Relaxed structures from a DFT study of Pb on Ir's site in Ir (Fm-3m)

They can include metastable forms and reference structures, such as a clean host or a free molecule. Learned potentials proposed many of the starting structures, and made any amorphous part.

A periodic cell (Ir215Pb), relaxed in r2SCAN:
216
Lattice="0 11.5368 11.5368 11.5368 0 11.5368 11.5368 11.5368 0" pbc="T T T"
Pb 0 0 0
Ir 1.971 1.971 0
Ir 3.865 3.865 0
Ir 5.768 5.768 0
Ir 7.672 7.672 0
Ir 9.566 9.566 0
Ir 3.853 1.927 1.927
Ir 5.771 3.846 1.925
Ir 1.927 3.853 1.927
Ir 3.846 5.771 1.925
Ir 7.691 5.765 1.925
Ir 5.765 7.691 1.925
Ir 9.61 7.684 1.927
Ir 7.684 9.61 1.927
Ir 1.971 0 1.971
Ir 0 1.971 1.971
Ir 11.537 9.566 1.971
Ir 9.566 11.537 1.971
Ir 5.771 1.925 3.846
Ir 3.847 3.847 3.847
Ir 7.691 3.846 3.846
Ir 1.925 5.771 3.846
Ir 5.768 5.768 3.846
Ir 9.612 5.765 3.846
Ir 3.846 7.691 3.846
Ir 7.69 7.69 3.847
Ir 5.765 9.612 3.846
Ir 11.537 11.537 3.841
Ir 3.865 0 3.865
Ir 1.927 1.927 3.853
Ir 0 3.865 3.865
Ir 11.537 7.672 3.865
Ir 9.61 9.61 3.853
Ir 13.464 9.61 3.853
Ir 7.672 11.537 3.865
Ir 9.61 13.464 3.853
Ir 5.768 0 5.768
Ir 3.846 1.925 5.771
Ir 7.691 1.925 5.765
Ir 1.925 3.846 5.771
Ir 5.768 3.846 5.768
Ir 9.612 3.846 5.765
Ir 0 5.768 5.768
Ir 3.846 5.768 5.768
Ir 7.69 5.768 5.768
Ir 11.537 5.768 5.768
Ir 1.925 7.691 5.765
Ir 5.768 7.69 5.768
Ir 9.612 7.691 5.771
Ir 13.462 7.691 5.771
Ir 3.846 9.612 5.765
Ir 7.691 9.612 5.771
Ir 11.537 9.614 5.77
Ir 15.383 9.612 5.771
Ir 5.768 11.537 5.768
Ir 9.614 11.537 5.77
Ir 13.46 11.537 5.77
Ir 7.691 13.462 5.771
Ir 11.537 13.46 5.77
Ir 9.612 15.383 5.771
Ir 7.672 0 7.672
Ir 5.765 1.925 7.691
Ir 9.61 1.927 7.684
Ir 3.846 3.846 7.691
Ir 7.69 3.847 7.69
Ir 11.537 3.865 7.672
Ir 1.925 5.765 7.691
Ir 5.768 5.768 7.69
Ir 9.612 5.771 7.691
Ir 13.462 5.771 7.691
Ir 0 7.672 7.672
Ir 3.847 7.69 7.69
Ir 7.691 7.691 7.691
Ir 11.537 7.693 7.693
Ir 15.383 7.691 7.691
Ir 1.927 9.61 7.684
Ir 5.771 9.612 7.691
Ir 9.614 9.614 7.692
Ir 13.459 9.614 7.692
Ir 17.302 9.612 7.691
Ir 3.865 11.537 7.672
Ir 7.693 11.537 7.693
Ir 11.537 11.537 7.693
Ir 15.381 11.537 7.693
Ir 5.771 13.462 7.691
Ir 9.614 13.459 7.692
Ir 13.459 13.459 7.692
Ir 7.691 15.383 7.691
Ir 11.537 15.381 7.693
Ir 9.612 17.302 7.691
Ir 9.566 0 9.566
Ir 7.684 1.927 9.61
Ir 11.537 1.971 9.566
Ir 5.765 3.846 9.612
Ir 9.61 3.853 9.61
Ir 13.464 3.853 9.61
Ir 3.846 5.765 9.612
Ir 7.691 5.771 9.612
Ir 11.537 5.77 9.614
Ir 15.383 5.771 9.612
Ir 1.927 7.684 9.61
Ir 5.771 7.691 9.612
Ir 9.614 7.692 9.614
Ir 13.459 7.692 9.614
Ir 17.302 7.691 9.612
Ir 0 9.566 9.566
Ir 3.853 9.61 9.61
Ir 7.692 9.614 9.614
Ir 11.537 9.614 9.614
Ir 15.382 9.614 9.614
Ir 19.221 9.61 9.61
Ir 1.971 11.537 9.566
Ir 5.77 11.537 9.614
Ir 9.614 11.537 9.614
Ir 13.459 11.537 9.614
Ir 17.303 11.537 9.614
Ir 3.853 13.464 9.61
Ir 7.692 13.459 9.614
Ir 11.537 13.459 9.614
Ir 15.382 13.459 9.614
Ir 5.771 15.383 9.612
Ir 9.614 15.382 9.614
Ir 13.459 15.382 9.614
Ir 7.691 17.302 9.612
Ir 11.537 17.303 9.614
Ir 9.61 19.221 9.61
Ir 9.566 1.971 11.537
Ir 11.537 3.841 11.537
Ir 7.672 3.865 11.537
Ir 5.768 5.768 11.537
Ir 9.614 5.77 11.537
Ir 13.46 5.77 11.537
Ir 3.865 7.672 11.537
Ir 7.693 7.693 11.537
Ir 11.537 7.693 11.537
Ir 15.381 7.693 11.537
Ir 1.971 9.566 11.537
Ir 5.77 9.614 11.537
Ir 9.614 9.614 11.537
Ir 13.459 9.614 11.537
Ir 17.303 9.614 11.537
Ir 3.841 11.537 11.537
Ir 7.693 11.537 11.537
Ir 11.537 11.537 11.537
Ir 15.381 11.537 11.537
Ir 19.233 11.537 11.537
Ir 5.77 13.46 11.537
Ir 9.614 13.459 11.537
Ir 13.459 13.459 11.537
Ir 17.303 13.46 11.537
Ir 7.693 15.381 11.537
Ir 11.537 15.381 11.537
Ir 15.381 15.381 11.537
Ir 9.614 17.303 11.537
Ir 13.46 17.303 11.537
Ir 11.537 19.233 11.537
Ir 9.61 3.853 13.464
Ir 7.691 5.771 13.462
Ir 11.537 5.77 13.46
Ir 5.771 7.691 13.462
Ir 9.614 7.692 13.459
Ir 13.459 7.692 13.459
Ir 3.853 9.61 13.464
Ir 7.692 9.614 13.459
Ir 11.537 9.614 13.459
Ir 15.382 9.614 13.459
Ir 5.77 11.537 13.46
Ir 9.614 11.537 13.459
Ir 13.459 11.537 13.459
Ir 17.303 11.537 13.46
Ir 7.692 13.459 13.459
Ir 11.537 13.459 13.459
Ir 15.382 13.459 13.459
Ir 19.221 13.464 13.464
Ir 9.614 15.382 13.459
Ir 13.459 15.382 13.459
Ir 17.302 15.383 13.462
Ir 11.537 17.303 13.46
Ir 15.383 17.302 13.462
Ir 13.464 19.221 13.464
Ir 9.612 5.771 15.383
Ir 7.691 7.691 15.383
Ir 11.537 7.693 15.381
Ir 5.771 9.612 15.383
Ir 9.614 9.614 15.382
Ir 13.459 9.614 15.382
Ir 7.693 11.537 15.381
Ir 11.537 11.537 15.381
Ir 15.381 11.537 15.381
Ir 9.614 13.459 15.382
Ir 13.459 13.459 15.382
Ir 17.302 13.462 15.383
Ir 11.537 15.381 15.381
Ir 15.383 15.383 15.383
Ir 19.227 15.383 15.383
Ir 13.462 17.302 15.383
Ir 17.305 17.305 15.383
Ir 15.383 19.227 15.383
Ir 9.612 7.691 17.302
Ir 7.691 9.612 17.302
Ir 11.537 9.614 17.303
Ir 9.614 11.537 17.303
Ir 13.46 11.537 17.303
Ir 11.537 13.46 17.303
Ir 15.383 13.462 17.302
Ir 13.462 15.383 17.302
Ir 17.305 15.383 17.305
Ir 15.383 17.305 17.305
Ir 19.227 17.305 17.305
Ir 17.305 19.227 17.305
Ir 9.61 9.61 19.221
Ir 11.537 11.537 19.233
Ir 13.464 13.464 19.221
Ir 15.383 15.383 19.227
Ir 17.305 17.305 19.227
Ir 19.227 19.227 19.227
